Relaxed crystal structures

K6ZnS4 (P63mc), relaxed in r2SCAN+rVV10:
{"group": "P6_3mc", "cell": {"a": 9.734, "c": 7.56}, "sites": [["K", "6c", 0.1471, 0.8529, 0], ["K", "6c", 0.4728, 0.5272, 0.3199], ["Zn", "2b", "1/3", "2/3", 0.7048], ["S", "2b", "1/3", "2/3", 0.0231], ["S", "6c", 0.1977, 0.8023, 0.6059]]}

ZnGa2S4 (I-4), relaxed in r2SCAN+rVV10:
{"group": "I-4", "cell": {"a": 5.277, "c": 10.342}, "sites": [["Zn", "2a", 0, 0, 0], ["Ga", "2b", 0, 0, 0.5], ["Ga", "2c", 0, 0.5, 0.25], ["S", "8g", 0.2614, 0.2468, 0.1311]]}

ZnSnS2 (P3m1), relaxed in r2SCAN+rVV10:
{"group": "P3m1", "cell": {"a": 3.863, "c": 7.058}, "sites": [["S", "1a", 0, 0, 0], ["Zn", "1a", 0, 0, 0.3386], ["S", "1b", "1/3", "2/3", 0.439], ["Sn", "1c", "2/3", "1/3", 0.7933]]}

PbZn2S3 (Pmn21), relaxed in r2SCAN+rVV10:
{"group": "Pmn2_1", "cell": {"a": 3.88, "b": 11.167, "c": 6.197}, "sites": [["Zn", "2a", 0, 0.0422, 0], ["Zn", "2a", 0, 0.2492, 0.4872], ["Pb", "2a", 0, 0.6006, 0.4599], ["S", "2a", 0, 0.051, 0.3732], ["S", "2a", 0, 0.2369, 0.8671], ["S", "2a", 0, 0.6434, 0.8975]]}

Tl6ZnS4 (P63mc), relaxed in r2SCAN+rVV10:
{"group": "P6_3mc", "cell": {"a": 10.164, "c": 6.857}, "sites": [["Tl", "6c", 0.1511, 0.8489, 0], ["Tl", "6c", 0.4679, 0.5321, 0.3191], ["Zn", "2b", "1/3", "2/3", 0.6985], ["S", "2b", "1/3", "2/3", 0.0453], ["S", "6c", 0.2042, 0.7958, 0.5937]]}

Zn4Sb2S7 (Imm2), relaxed in r2SCAN+rVV10:
{"group": "Imm2", "cell": {"a": 3.864, "b": 25.478, "c": 6.014}, "sites": [["Zn", "4d", 0, 0.2284, 0], ["Zn", "4d", 0, 0.1416, 0.483], ["Sb", "4d", 0, 0.4283, 0.4883], ["S", "4d", 0, 0.2294, 0.382], ["S", "4d", 0, 0.1418, 0.8761], ["S", "4d", 0, 0.4034, 0.884], ["S", "2a", 0, 0, 0.1212]]}

Zn4Sb2S7 (Cm), relaxed in r2SCAN+rVV10:
{"group": "Im", "cell": {"a": 3.896, "b": 25.42, "c": 6.011, "beta": 88.91}, "sites": [["Zn", "4b", 0, 0.2286, 0], ["Zn", "4b", 0.0237, 0.1417, 0.4819], ["Sb", "4b", 0.0883, 0.4284, 0.4887], ["S", "4b", 0.0056, 0.2299, 0.3822], ["S", "4b", 1.0378, 0.1419, 0.875], ["S", "4b", 0.0285, 0.4026, 0.8831], ["S", "2a", 1.0169, 0, 0.127]]}

Zn12Sb2S15 (Cm), relaxed in r2SCAN+rVV10:
{"group": "Im", "cell": {"a": 3.835, "b": 51.691, "c": 6.142, "beta": 89.62}, "sites": [["Zn", "4b", 0, 0.2394, 0], ["Zn", "4b", 0.0007, 0.1972, 0.5], ["Zn", "4b", 0.4991, 0.1759, -0.0001], ["Zn", "4b", 0.5013, 0.1337, 0.4999], ["Zn", "4b", -0.0065, 0.1126, 0.0017], ["Zn", "4b", 0.0126, 0.0699, 0.4839], ["Sb", "4b", 0.5567, 0.0355, -0.0081], ["S", "4b", 0.0011, 0.2397, 0.3775], ["S", "4b", 0.0003, 0.1969, 0.8775], ["S", "4b", 0.5019, 0.1763, 0.3775], ["S", "4b", 0.4964, 0.1334, 0.8773], ["S", "4b", 0.0025, 0.1129, 0.3777], ["S", "4b", 0.0179, 0.0703, 0.8712], ["S", "4b", 0.5156, 0.0476, 0.3808], ["S", "2a", 0.0052, 0, 0.123]]}

Zn10As2S13 (Cm), relaxed in r2SCAN+rVV10:
{"group": "Am", "cell": {"a": 3.823, "b": 44.029, "c": 6.115, "beta": 87.86}, "sites": [["Zn", "4b", 0, 0.2248, 0.5], ["Zn", "4b", 0.4952, 0.2005, 0.0003], ["Zn", "4b", 0.5042, 0.1499, 0.5003], ["Zn", "4b", 0.979, 0.126, 0.0034], ["Zn", "4b", 0.0428, 0.074, 0.4814], ["As", "4b", 0.6138, 0.0401, 0.9996], ["S", "4b", 0.0018, 0.2253, 0.8786], ["S", "4b", 0.5065, 0.1999, 0.3788], ["S", "4b", 0.4891, 0.1505, 0.879], ["S", "4b", 0.0113, 0.1249, 0.3797], ["S", "4b", 0.0178, 0.0766, 0.8702], ["S", "4b", 0.5565, 0.0477, 0.3726], ["S", "2a", 1.016, 0, -0.0092]]}

Zn12As2S15 (Cm), relaxed in r2SCAN+rVV10:
{"group": "Im", "cell": {"a": 3.818, "b": 50.599, "c": 6.132, "beta": 88.18}, "sites": [["Zn", "4b", 0.997, 0.2393, 0], ["Zn", "4b", -0.0004, 0.1956, 0.4999], ["Zn", "4b", 0.4934, 0.1743, 0.0003], ["Zn", "4b", 0.5033, 0.1304, 0.5002], ["Zn", "4b", 0.9779, 0.1096, 0.0031], ["Zn", "4b", 0.0409, 0.0644, 0.4807], ["As", "4b", 0.6099, 0.0349, 0.9992], ["S", "4b", 0.0024, 0.2391, 0.3778], ["S", "4b", 0.9991, 0.1959, 0.8778], ["S", "4b", 0.5052, 0.1739, 0.378], ["S", "4b", 0.4869, 0.1309, 0.878], ["S", "4b", 0.0095, 0.1087, 0.3787], ["S", "4b", 0.0138, 0.0667, 0.8692], ["S", "4b", 0.5541, 0.0415, 0.3712], ["S", "2a", 0.0127, 0, 0.9916]]}

Zn14As2S17 (Cm), relaxed in r2SCAN+rVV10:
{"group": "Am", "cell": {"a": 3.814, "b": 57.165, "c": 6.144, "beta": 88.42}, "sites": [["Zn", "4b", 0.499, 0.2307, 0.5], ["Zn", "4b", 0.9976, 0.2118, 0.0001], ["Zn", "4b", 1.0009, 0.1731, 0.5], ["Zn", "4b", 0.4943, 0.1543, 0.0004], ["Zn", "4b", 0.5044, 0.1154, 0.5002], ["Zn", "4b", 0.9792, 0.097, 0.003], ["Zn", "4b", 0.0414, 0.057, 0.4805], ["As", "4b", 0.6084, 0.0309, 0.999], ["S", "4b", 0.5022, 0.2309, 0.8773], ["S", "4b", 0.0036, 0.2116, 0.3773], ["S", "4b", 0.9993, 0.1733, 0.8773], ["S", "4b", 0.5057, 0.1539, 0.3775], ["S", "4b", 0.4874, 0.1159, 0.8775], ["S", "4b", 0.0099, 0.0962, 0.3781], ["S", "4b", 0.0128, 0.059, 0.8686], ["S", "4b", 0.554, 0.0367, 0.3704], ["S", "2a", 0.0119, 0, 0.9917]]}

Zn14As2S17 (Cm), relaxed in r2SCAN:
{"group": "Am", "cell": {"a": 3.835, "b": 57.396, "c": 6.172, "beta": 88.39}, "sites": [["Zn", "4b", 0.499, 0.2308, 0.5], ["Zn", "4b", 0.9977, 0.2117, 0.0001], ["Zn", "4b", 0.0008, 0.1733, 0.5], ["Zn", "4b", 0.4945, 0.1543, 0.0003], ["Zn", "4b", 0.5047, 0.1157, 0.5004], ["Zn", "4b", 0.9803, 0.097, 0.0029], ["Zn", "4b", 0.0393, 0.0575, 0.481], ["As", "4b", 0.6089, 0.031, 1.0012], ["S", "4b", 0.5022, 0.2308, 0.8772], ["S", "4b", 0.0035, 0.2117, 0.3772], ["S", "4b", 0.9994, 0.1733, 0.8773], ["S", "4b", 0.5055, 0.1542, 0.3774], ["S", "4b", 0.4884, 0.1159, 0.8775], ["S", "4b", 0.0102, 0.0966, 0.3779], ["S", "4b", 0.0097, 0.059, 0.8687], ["S", "4b", 0.553, 0.0376, 0.3695], ["S", "2a", 0.0072, 0, 0.9998]]}

Zn14As2S17 (Amm2), relaxed in r2SCAN+rVV10:
{"group": "Amm2", "cell": {"a": 7.608, "b": 58.532, "c": 6.164}, "sites": [["Zn", "4d", 0, 0.2312, 0.4989], ["Zn", "4e", 0.5, 0.2313, 0.4991], ["Zn", "8f", 0.2493, 0.2126, -0.0009], ["Zn", "8f", 0.25, 0.175, 0.4992], ["Zn", "4d", 0, 0.1558, -0.001], ["Zn", "4e", 0.5, 0.1571, 0], ["Zn", "4d", 0, 0.1188, 0.5], ["Zn", "4e", 0.5, 0.1187, 0.4986], ["Zn", "8f", 0.2559, 0.1005, 0.001], ["Zn", "8f", 0.2516, 0.0619, 0.484], ["As", "4d", 0, 0.0267, 0.0812], ["As", "4e", 0.5, 0.0417, -0.0308], ["S", "4d", 0, 0.2314, 0.8751], ["S", "4e", 0.5, 0.2312, 0.8755], ["S", "8f", 0.2502, 0.2125, 0.3754], ["S", "8f", 0.2482, 0.1751, 0.8755], ["S", "4d", 0, 0.1562, 0.3757], ["S", "4e", 0.5, 0.1563, 0.3758], ["S", "4d", 0, 0.1181, 0.8765], ["S", "4e", 0.5, 0.1198, 0.8746], ["S", "8f", 0.2493, 0.1, 0.3765], ["S", "8f", 0.2619, 0.0631, 0.873], ["S", "4d", 0, 0.0402, 0.4351], ["S", "4e", 0.5, 0.0439, 0.343], ["S", "4c", 0.2179, 0, 0.1222]]}

Zn14As2S17 (Cm), relaxed in r2SCAN+rVV10:
{"group": "Cm", "cell": {"a": 12.322, "b": 7.596, "c": 29.503, "beta": 96.01}, "sites": [["Zn", "2a", 0.3651, 0, 0.4625], ["Zn", "2a", 0.8651, 0, 0.4624], ["Zn", "2a", 0.1341, 0, 0.5376], ["Zn", "2a", 0.6337, 0, 0.5373], ["Zn", "2a", 0.0767, 0, 0.3123], ["Zn", "2a", 0.5787, 0, 0.314], ["Zn", "2a", 0.9209, 0, 0.6876], ["Zn", "2a", 0.422, 0, 0.686], ["Zn", "2a", 0.3087, 0, 0.2385], ["Zn", "2a", 0.8086, 0, 0.2372], ["Zn", "2a", 0.1898, 0, 0.7614], ["Zn", "2a", 0.6904, 0, 0.7627], ["Zn", "4b", 0.1058, 0.2494, 0.4252], ["Zn", "4b", 0.8933, 0.2495, 0.5747], ["Zn", "4b", 0.3369, 0.2501, 0.3502], ["Zn", "4b", 0.1621, 0.2502, 0.6497], ["Zn", "4b", 0.0503, 0.2544, 0.2012], ["Zn", "4b", 0.9501, 0.2544, 0.7986], ["Zn", "4b", 0.2722, 0.2441, 0.1244], ["Zn", "4b", 0.2105, 0.2441, 0.8756], ["As", "2a", 0.0451, 0, 0.0531], ["As", "2a", 0.0188, 0, 0.9467], ["As", "2a", 0.5065, 0, 0.0845], ["As", "2a", 0.4648, 0, 0.9154], ["S", "2a", 0.5533, 0, 0.4625], ["S", "2a", 0.0534, 0, 0.4628], ["S", "2a", 0.3222, 0, 0.5374], ["S", "2a", 0.8219, 0, 0.5372], ["S", "2a", 0.2652, 0, 0.3131], ["S", "2a", 0.7664, 0, 0.3124], ["S", "2a", 0.109, 0, 0.6868], ["S", "2a", 0.6105, 0, 0.6875], ["S", "2a", 0.4971, 0, 0.2396], ["S", "2a", 0.9968, 0, 0.237], ["S", "2a", 0.3777, 0, 0.7603], ["S", "2a", 0.8787, 0, 0.7628], ["S", "2a", 0.2291, 0, 0.0794], ["S", "2a", 0.1898, 0, 0.9205], ["S", "2a", 0.6948, 0, 0.0902], ["S", "2a", 0.6502, 0, 0.9097], ["S", "4b", 0.2939, 0.2501, 0.425], ["S", "4b", 0.0815, 0.2502, 0.5749], ["S", "4b", 0.5252, 0.2509, 0.3505], ["S", "4b", 0.3502, 0.2509, 0.6494], ["S", "4b", 0.2379, 0.2482, 0.2004], ["S", "4b", 0.1381, 0.2482, 0.7995], ["S", "4b", 0.9679, 0.2571, 0.1266], ["S", "4b", 0.905, 0.2572, 0.8733], ["S", "4b", 0.0501, 0.2192, -0.0001]]}
